Relaxed surfaces of SmF3 (Pnma)

Miller indices refer to the conventional cell with roughly a = 6.7 Å, b = 7.1 Å, c = 4.4 Å. A slab's termination, or an adsorbate's site, needn't be the most stable one. Unless it was free, the lattice is the bulk crystal's, which may come from another functional.

A (010) slab (24 F and 8 Sm atoms), relaxed in r2SCAN:
32
Lattice="4.3845 0 0 0 6.637 0 0 0 28.5967" pbc="T T F"
F 3.824 1.059 7.757
F 2.753 4.377 7.757
F 1.787 0.123 9
Sm 2.546 2.479 9.026
F 0.405 3.441 9
Sm 4.031 5.798 9.026
F 3.86 1.097 10.37
F 2.716 4.415 10.37
F 1.704 2.24 11.22
F 0.489 5.558 11.22
Sm 0.297 0.876 12.546
Sm 1.896 4.194 12.546
F 4.05 3.194 12.556
F 2.527 6.513 12.556
F 1.732 2.22 13.838
F 0.46 5.538 13.838
F 3.924 1.099 14.759
F 2.652 4.417 14.759
F 1.858 0.125 16.041
F 0.334 3.443 16.041
Sm 2.489 2.443 16.051
Sm 4.088 5.761 16.051
F 3.896 1.079 17.377
F 2.681 4.397 17.377
F 1.668 2.222 18.227
F 0.524 5.54 18.227
Sm 0.354 0.839 19.571
F 3.979 3.196 19.596
Sm 1.839 4.158 19.571
F 2.598 6.514 19.596
F 1.631 2.26 20.84
F 0.561 5.578 20.84

A (101) slab (36 F and 12 Sm atoms), relaxed in r2SCAN:
48
Lattice="7.0231 0 0 0 7.9545 0 0 0 26.8515" pbc="T T F"
F 5.267 1.1 7.846
F 5.267 5.04 8.382
F 0.377 6.804 8.648
F 3.135 6.804 8.648
Sm 5.267 2.937 9.115
F 0.494 3.548 9.345
F 3.018 3.548 9.345
Sm 5.267 7.185 9.359
Sm 1.756 5.578 9.932
F 3.864 1.184 9.971
F 6.671 1.184 9.971
Sm 1.756 1.894 10.549
F 3.957 5.7 10.796
F 6.577 5.7 10.796
F 1.756 7.543 11.23
F 5.267 3.262 11.369
F 1.756 3.91 11.734
F 5.267 7.696 11.934
F 0.467 1.537 12.447
F 3.044 1.537 12.447
Sm 5.267 5.443 12.698
Sm 5.267 1.742 13.188
F 0.463 6.003 13.251
F 3.049 6.003 13.251
F 3.974 3.664 13.6
F 6.56 3.664 13.6
Sm 1.756 7.925 13.663
Sm 1.756 4.223 14.153
F 3.979 0.175 14.404
F 6.556 0.175 14.404
F 1.756 1.971 14.917
F 5.267 5.757 15.118
F 1.756 6.404 15.483
F 5.267 2.124 15.622
F 0.446 3.967 16.055
F 3.066 3.967 16.055
Sm 5.267 7.773 16.302
F 0.352 0.528 16.881
F 3.159 0.528 16.881
Sm 5.267 4.089 16.919
Sm 1.756 2.482 17.492
F 4.005 6.119 17.506
F 6.529 6.119 17.506
Sm 1.756 6.73 17.736
F 3.889 2.863 18.204
F 6.646 2.863 18.204
F 1.756 4.627 18.47
F 1.756 0.612 19.005

A (111) slab (48 F and 16 Sm atoms), relaxed in r2SCAN:
64
Lattice="7.9545 0 0 2.4167 7.9188 0 0 0 28.3912" pbc="T T F"
F 6.941 6.979 7.737
F 1.109 1.311 8.116
F 7.016 3.748 8.364
F 4.697 5.473 8.353
F 4.398 1.28 8.82
Sm 4.946 7.641 8.804
F 2.773 3.529 8.936
Sm 8.462 7.506 9.268
Sm 5.006 3.466 9.447
F 6.745 1.661 9.728
F 2.818 7.11 9.749
Sm 8.673 3.028 9.774
F 8.906 5.401 10.067
F 6.499 6.93 10.39
F 2.234 1.289 10.461
F 6.757 4.085 10.939
F 4.384 5.094 10.971
F 4.646 2.272 11.543
F 8.832 7.652 11.504
F 2.163 3.682 11.615
F 8.218 1.94 12.048
Sm 2.444 5.951 11.953
F 4.345 7.331 12.202
Sm 6.108 5.756 12.452
Sm 2.539 1.642 12.73
F 4.29 0.057 12.961
Sm 6.205 1.424 13.148
F 8.39 5.401 13.068
F 6.44 3.72 13.549
F 4.03 5.136 13.564
F 10.147 7.577 13.651
F 4.297 2.353 14.161
F 1.945 3.345 14.23
F 6.466 6.039 14.74
F 2.212 0.561 14.827
F 7.757 1.977 14.842
Sm 7.992 4.274 15.243
F 5.806 0.296 15.323
F 1.953 5.64 15.43
Sm 3.704 4.056 15.661
Sm 2.551 7.86 15.939
F 4.313 6.285 16.189
F 5.978 3.757 16.343
Sm 6.215 7.665 16.438
F 4.079 2.015 16.776
F 1.596 3.426 16.848
F 7.781 5.964 16.887
F 1.858 0.603 17.42
F 7.439 1.612 17.452
F 4.008 4.408 17.93
F 2.16 6.686 18.001
F 5.29 0.296 18.324
Sm 5.524 2.669 18.617
F 5.841 6.506 18.643
F 7.452 4.036 18.663
Sm 1.236 2.231 18.944
Sm 8.151 6.11 19.123
F 3.47 2.168 19.456
F 1.844 4.417 19.571
Sm 3.713 5.975 19.587
F 1.545 0.224 20.039
F 7.181 1.949 20.027
F 5.133 4.386 20.275
F 9.673 6.637 20.654

A (201) slab (48 F and 16 Sm atoms), relaxed in r2SCAN:
64
Lattice="7.0231 0 0 0 10.9975 0 0 0 25.7167" pbc="T T F"
F 0.333 10.705 7.722
F 3.179 10.705 7.722
F 3.734 2.266 7.967
F 6.801 2.266 7.967
F 5.267 9.076 8.048
Sm 5.267 0.424 8.41
Sm 1.756 3.1 8.591
F 5.267 5.13 8.861
F 1.756 5.297 9.018
Sm 1.756 9.997 9.317
Sm 5.267 7.326 9.4
F 0.475 7.954 9.413
F 3.037 7.954 9.413
F 1.756 1.256 9.967
F 3.958 10.471 10.14
F 6.576 10.471 10.14
F 0.431 3.442 10.428
F 3.08 3.442 10.428
F 5.267 1.715 10.454
F 3.954 5.983 10.881
F 6.581 5.983 10.881
Sm 5.267 4.024 11.006
Sm 1.756 6.671 11.002
F 5.267 8.394 11.397
F 1.756 9.038 11.525
Sm 5.267 10.877 12.033
Sm 1.756 2.492 12.156
F 0.466 0.544 12.339
F 3.046 0.544 12.339
F 1.756 4.807 12.531
F 4.001 2.933 12.715
F 6.534 2.933 12.715
F 0.489 7.046 13.002
F 3.022 7.046 13.002
F 5.267 5.172 13.185
F 3.977 9.435 13.378
F 6.557 9.435 13.378
Sm 5.267 7.487 13.561
Sm 1.756 10.099 13.684
F 5.267 0.94 14.191
F 1.756 1.584 14.32
Sm 5.267 3.308 14.714
Sm 1.756 5.954 14.71
F 0.442 3.995 14.836
F 3.069 3.995 14.836
F 3.943 6.536 15.289
F 6.592 6.536 15.289
F 1.756 8.263 15.263
F 0.447 10.505 15.576
F 3.065 10.505 15.576
F 5.267 8.723 15.749
F 3.986 2.024 16.303
F 6.548 2.024 16.303
Sm 1.756 2.653 16.316
Sm 5.267 10.979 16.399
F 5.267 4.681 16.698
F 1.756 4.848 16.855
Sm 5.267 6.879 17.126
Sm 1.756 9.554 17.307
F 1.756 0.902 17.669
F 0.222 7.713 17.75
F 3.289 7.713 17.75
F 3.844 10.271 17.995
F 6.69 10.271 17.995
